Relaxed structures: Fm-3m Pt(111) on P63/mcm Y5Si3(0001)

9 cells of Pt(111) on 1 of Y5Si3(0001), with [01-1] along [11-20]; the film is strained by +1.1% and +1.1% in the plane and −1.2% along its normal. The learned potential PET-MAD placed the film on the substrate, for up to three pairs of terminations. DFT then relaxed up to 6 Å on each side of the interface, with the rest of the substrate held and the rest of the film rigid, and the same atoms of each slab alone.

The interface (Pt54Si12Y20), relaxed in r2SCAN+rVV10:
86
Lattice="8.4368 0 0 -4.2184 7.3065 0 0 0 38.4" pbc="T T F"
Y 4.219 2.435 6.765
Si 3.308 0.134 8.228
Si 6.665 2.792 8.226
Si 2.684 4.371 8.222
Y 1.001 1.861 8.369
Y -3.102 5.506 8.368
Y 2.105 7.242 8.366
Y 0.001 4.868 9.62
Y 4.218 2.435 9.867
Si 1.621 2.872 11.331
Si -2.537 4.468 11.328
Si 0.923 7.272 11.329
Y 2.071 0.002 11.382
Y 7.4 1.791 11.383
Y 3.185 5.513 11.384
Y 4.218 2.435 12.938
Y 0 4.871 12.938
Y -3.228 5.628 14.289
Si 2.57 4.4 14.513
Si -0.852 7.285 14.481
Y 2.144 7.285 14.518
Y 1.054 1.802 14.605
Si -1.663 2.905 14.693
Y 4.131 2.23 16.225
Y 0.27 4.897 16.275
Si -2.463 4.39 16.479
Y 7.448 1.574 17.925
Si 1.711 2.82 17.899
Y 3.274 5.342 17.875
Y -2.202 6.994 17.973
Si 0.731 7.148 18.01
Pt 5.721 3.654 18.535
Pt 3.794 1.899 18.949
Y 0.245 4.729 19.997
Pt 1.272 2.016 20.086
Pt 4.16 6.944 20.113
Pt 5.745 0.054 20.213
Pt 3.16 4.202 20.371
Pt -1.371 2.412 20.586
Pt -1.16 7.201 20.569
Pt -2.62 4.941 20.692
Pt 1.654 5.523 22.42
Pt 1.54 0.679 22.645
Pt 7.218 0.67 22.625
Pt 0.236 3.135 22.615
Pt 4.49 0.747 22.676
Pt 2.986 3.017 22.718
Pt 5.756 3.19 22.749
Pt -1.062 5.595 22.735
Pt 4.337 5.572 22.737
Pt 0.211 1.501 24.916
Pt 3.021 1.469 24.937
Pt 5.847 1.53 24.922
Pt -1.168 3.96 24.926
Pt 1.604 3.966 24.877
Pt -2.602 6.367 24.921
Pt 0.258 6.382 24.919
Pt 2.997 6.395 24.918
Pt 4.4 3.945 24.966
Pt -1.224 2.341 27.147
Pt 1.588 2.341 27.147
Pt 4.4 2.341 27.147
Pt -2.631 4.776 27.147
Pt 0.182 4.776 27.147
Pt 2.994 4.776 27.147
Pt -4.037 7.212 27.147
Pt -1.224 7.212 27.147
Pt 1.588 7.212 27.147
Pt 1.587 0.719 29.366
Pt 4.4 0.719 29.366
Pt 7.212 0.719 29.366
Pt 0.181 3.154 29.366
Pt 2.994 3.154 29.366
Pt 5.806 3.154 29.366
Pt -1.225 5.59 29.366
Pt 1.587 5.59 29.366
Pt 4.4 5.59 29.366
Pt 0.178 1.534 31.624
Pt 2.991 1.534 31.624
Pt 5.803 1.534 31.624
Pt -1.228 3.97 31.624
Pt 1.585 3.97 31.624
Pt 4.397 3.97 31.624
Pt -2.634 6.405 31.624
Pt 0.178 6.405 31.624
Pt 2.991 6.405 31.624

The strained slab of Fm-3m Pt(111) alone (Pt54), relaxed in r2SCAN+rVV10:
54
Lattice="8.4368 0 0 -4.2184 7.3065 0 0 0 25.6" pbc="T T F"
Pt -1.073 2.277 7.235
Pt 1.739 2.277 7.235
Pt 4.551 2.277 7.235
Pt -2.48 4.713 7.235
Pt 0.333 4.713 7.235
Pt 3.145 4.713 7.235
Pt -3.886 7.148 7.235
Pt -1.073 7.148 7.235
Pt 1.739 7.148 7.235
Pt 1.722 0.662 9.494
Pt 4.535 0.662 9.494
Pt 7.347 0.662 9.494
Pt 0.316 3.097 9.494
Pt 3.128 3.097 9.494
Pt 5.941 3.097 9.494
Pt -1.09 5.533 9.494
Pt 1.722 5.533 9.494
Pt 4.535 5.533 9.494
Pt 0.288 1.489 11.7
Pt 3.1 1.489 11.7
Pt 5.913 1.489 11.7
Pt -1.118 3.924 11.7
Pt 1.694 3.924 11.7
Pt 4.507 3.924 11.7
Pt -2.524 6.36 11.7
Pt 0.288 6.36 11.7
Pt 3.1 6.36 11.7
Pt -1.169 2.33 13.909
Pt 1.643 2.33 13.909
Pt 4.455 2.33 13.909
Pt -2.575 4.766 13.909
Pt 0.237 4.766 13.909
Pt 3.049 4.766 13.909
Pt -3.982 7.201 13.909
Pt -1.169 7.201 13.909
Pt 1.643 7.201 13.909
Pt 1.643 0.708 16.128
Pt 4.455 0.708 16.128
Pt 7.267 0.708 16.128
Pt 0.236 3.144 16.128
Pt 3.049 3.144 16.128
Pt 5.861 3.144 16.128
Pt -1.17 5.579 16.128
Pt 1.643 5.579 16.128
Pt 4.455 5.579 16.128
Pt 0.234 1.523 18.386
Pt 3.046 1.523 18.386
Pt 5.858 1.523 18.386
Pt -1.173 3.959 18.386
Pt 1.64 3.959 18.386
Pt 4.452 3.959 18.386
Pt -2.579 6.394 18.386
Pt 0.234 6.394 18.386
Pt 3.046 6.394 18.386

The interface (Pt54Si12Y20), relaxed in r2SCAN+rVV10:
86
Lattice="8.4368 0 0 -4.2184 7.3065 0 0 0 38.4" pbc="T T F"
Y 4.214 2.443 7.201
Y -0.003 4.863 7.201
Si 6.734 2.942 8.662
Si 2.519 4.362 8.665
Si -0.821 7.302 8.658
Y 6.372 0 8.9
Y 1.031 1.79 8.906
Y -3.186 5.518 8.915
Y 4.217 2.433 10.34
Y 0.006 4.868 10.34
Si 5.135 0.001 11.901
Si 1.654 2.859 11.902
Si -2.564 4.447 11.899
Y -1.032 1.788 11.959
Y 3.186 5.518 11.962
Y -2.151 7.306 11.96
Y 4.218 2.435 13.523
Y 0 4.871 13.523
Y 6.321 0.003 15.027
Y 1.075 1.835 15.036
Si -1.661 2.885 15.049
Y 5.27 5.465 15.027
Si 2.552 4.42 15.057
Si -0.881 7.304 15.057
Y 4.228 2.43 17.034
Y -0.001 4.853 17.008
Y -1.01 1.827 17.782
Y 3.14 5.504 17.771
Y -2.123 7.267 17.787
Si 1.601 2.744 18.118
Si 5.797 4.552 18.126
Si 1.046 7.288 18.107
Pt 4.053 0.844 19.891
Pt 5.683 3.052 19.897
Pt 0.035 3.316 19.932
Pt 2.958 3.395 19.905
Pt -1.343 5.6 19.93
Pt 1.325 5.648 19.938
Pt 6.963 0.559 20.062
Pt 1.262 0.998 20.083
Pt 4.48 5.77 20.056
Pt 4.206 2.432 22.248
Pt -0.001 0.018 22.332
Pt 7.028 2.407 22.254
Pt 1.425 2.51 22.336
Pt 5.652 4.811 22.323
Pt -0.01 4.87 22.297
Pt 2.825 4.907 22.254
Pt -1.441 7.301 22.256
Pt 1.326 7.292 22.328
Pt -0.003 1.629 24.542
Pt 2.811 1.617 24.522
Pt 5.616 1.627 24.525
Pt -1.401 4.039 24.543
Pt 1.417 4.081 24.546
Pt 4.205 4.052 24.521
Pt -2.816 6.486 24.535
Pt 2.804 6.5 24.532
Pt -0.025 6.487 24.55
Pt 1.444 0.786 26.754
Pt 4.256 0.786 26.754
Pt 7.069 0.786 26.754
Pt 0.038 3.221 26.754
Pt 2.85 3.221 26.754
Pt 5.663 3.221 26.754
Pt -1.368 5.657 26.754
Pt 1.444 5.657 26.754
Pt 4.256 5.657 26.754
Pt -1.367 2.411 28.973
Pt 1.445 2.411 28.973
Pt 4.258 2.411 28.973
Pt -2.773 4.846 28.973
Pt 0.039 4.846 28.973
Pt 2.852 4.846 28.973
Pt -4.179 7.282 28.973
Pt -1.367 7.282 28.973
Pt 1.445 7.282 28.973
Pt 0.041 1.603 31.231
Pt 2.853 1.603 31.231
Pt 5.665 1.603 31.231
Pt -1.365 4.039 31.231
Pt 1.447 4.039 31.231
Pt 4.259 4.039 31.231
Pt -2.771 6.474 31.231
Pt 0.041 6.474 31.231
Pt 2.853 6.474 31.231
